Relaxed structures: In0.5Ga0.5P/In0.375Al0.0625Ga0.5625As0.125P0.875 on GaAs(001)

Each layer is strained to the substrate's lattice, and an alloy is one quasirandom cell.

Bulk In0.375Al0.0625Ga0.5625As0.125P0.875, strained in its (001) plane (1 Al, 2 As, 9 Ga, 6 In and 14 P atoms), relaxed in r2SCAN+rVV10:
32
Lattice="7.9917 0 0 0 7.9917 0 0 0 11.2249" pbc="T T T"
Al 0.034 3.963 0.649
Ga 0.039 0.036 0.665
Ga 3.969 0.032 0.67
Ga 3.963 3.958 0.653
P 5.985 0.001 1.905
P 5.983 3.996 1.898
P 2.019 0.105 2.017
P 2.013 3.886 2.015
Ga 2.039 1.989 3.442
In 5.95 1.994 3.442
In 2.04 5.998 3.444
In 5.941 5.999 3.444
P 0.108 1.977 4.765
P 7.986 6.016 4.882
P 3.884 1.985 4.953
P 3.988 6.009 5.069
In 0.038 3.96 6.29
Ga 3.952 3.964 6.308
In 0.033 0.04 6.369
Ga 3.955 0.035 6.379
P 5.898 0.105 7.741
As 5.905 3.89 7.744
P 2.089 0.001 7.855
As 2.083 4.001 7.863
Ga 2.028 1.951 9.208
Ga 5.959 1.95 9.195
Ga 2.036 6.046 9.223
In 5.972 6.036 9.207
P -0.001 1.984 10.499
P 3.994 1.981 10.543
P 0.113 6.007 10.609
P 3.897 6.003 10.652

A superlattice of the two layers (2 Al, 2 As, 25 Ga, 21 In and 46 P atoms), relaxed in r2SCAN:
96
Lattice="7.9917 0 0 0 7.9917 0 0 0 33.8333" pbc="T T T"
Ga 0 3.994 0.639
Ga 3.993 3.996 0.629
Ga 3.995 7.989 0.644
In 7.986 0.004 0.687
P 2.001 3.994 1.925
P 2.118 0.005 2.048
P 5.986 4.051 1.967
P 5.869 7.916 2.09
Ga 5.948 5.945 3.425
In 2.046 2.042 3.517
In 5.953 2.029 3.506
In 2.034 5.954 3.506
P 7.86 5.988 4.819
P 4.122 5.881 4.947
P 0 1.99 4.971
P 4.004 2.108 5.1
Ga 4.043 4.041 6.437
In 7.952 4.036 6.426
In 4.035 7.948 6.433
In 7.942 7.939 6.432
P 2.108 4.108 7.791
P 5.888 4.003 7.911
P 1.995 7.877 7.91
P 5.987 0.004 8.031
In 2.036 2.034 9.264
Ga 5.951 2.04 9.283
Ga 2.04 5.953 9.257
Ga 5.958 5.962 9.269
P 0.001 5.882 10.507
P 7.881 2.117 10.624
P 4.002 5.988 10.638
P 4.105 1.999 10.754
Ga 4.031 4.035 12.015
Ga 7.949 4.044 11.981
Ga 4.042 7.949 12.017
In 7.953 7.955 11.959
P 1.984 4.006 13.237
P 2.086 7.99 13.317
P 6.001 4.122 13.383
P 5.915 7.868 13.462
In 2.005 2.025 14.797
In 5.992 2.019 14.808
In 2.002 5.975 14.815
Ga 5.984 5.975 14.887
P 0.005 2.006 16.34
P 3.995 2.019 16.328
P 4.061 5.972 16.288
P 7.922 5.987 16.295
Ga 0 0.001 17.62
Ga 3.998 0.002 17.577
Al 0.001 3.995 17.642
Ga 3.999 3.996 17.626
P 2.027 0.063 18.924
P 5.98 4 18.916
P 5.97 7.991 18.884
P 2.019 3.929 18.957
Ga 2.043 1.983 20.345
In 5.948 1.986 20.427
In 2.042 6.007 20.422
In 5.935 6.009 20.435
P 0.128 1.973 21.712
P 3.867 1.979 21.905
P 7.989 6.02 21.86
P 3.982 6.013 22.051
In 0.04 0.048 23.337
Ga 3.951 0.04 23.349
In 0.046 3.952 23.253
Ga 3.945 3.958 23.27
P 5.898 0.108 24.705
As 5.903 3.884 24.707
P 2.091 0.003 24.825
As 2.087 3.999 24.837
Ga 2.033 1.947 26.179
Ga 5.955 1.946 26.167
In 5.97 6.035 26.173
Ga 2.042 6.05 26.195
P 0.002 1.981 27.456
P 3.992 1.972 27.523
P 0.117 6.013 27.574
P 3.895 6.016 27.638
Al 0.039 3.959 28.819
Ga 3.956 3.955 28.844
Ga 0.041 0.043 28.857
Ga 3.962 0.039 28.909
P 6.008 0.007 30.119
P 5.993 3.99 30.053
P 2.001 3.868 30.2
P 1.988 0.121 30.259
In 5.985 2.022 31.63
In 2.008 5.971 31.624
In 5.98 5.971 31.612
Ga 2.009 2.017 31.699
P 3.93 1.997 33.129
P 0.072 2.088 33.071
P 7.986 5.901 33.116
P 3.998 5.995 33.172
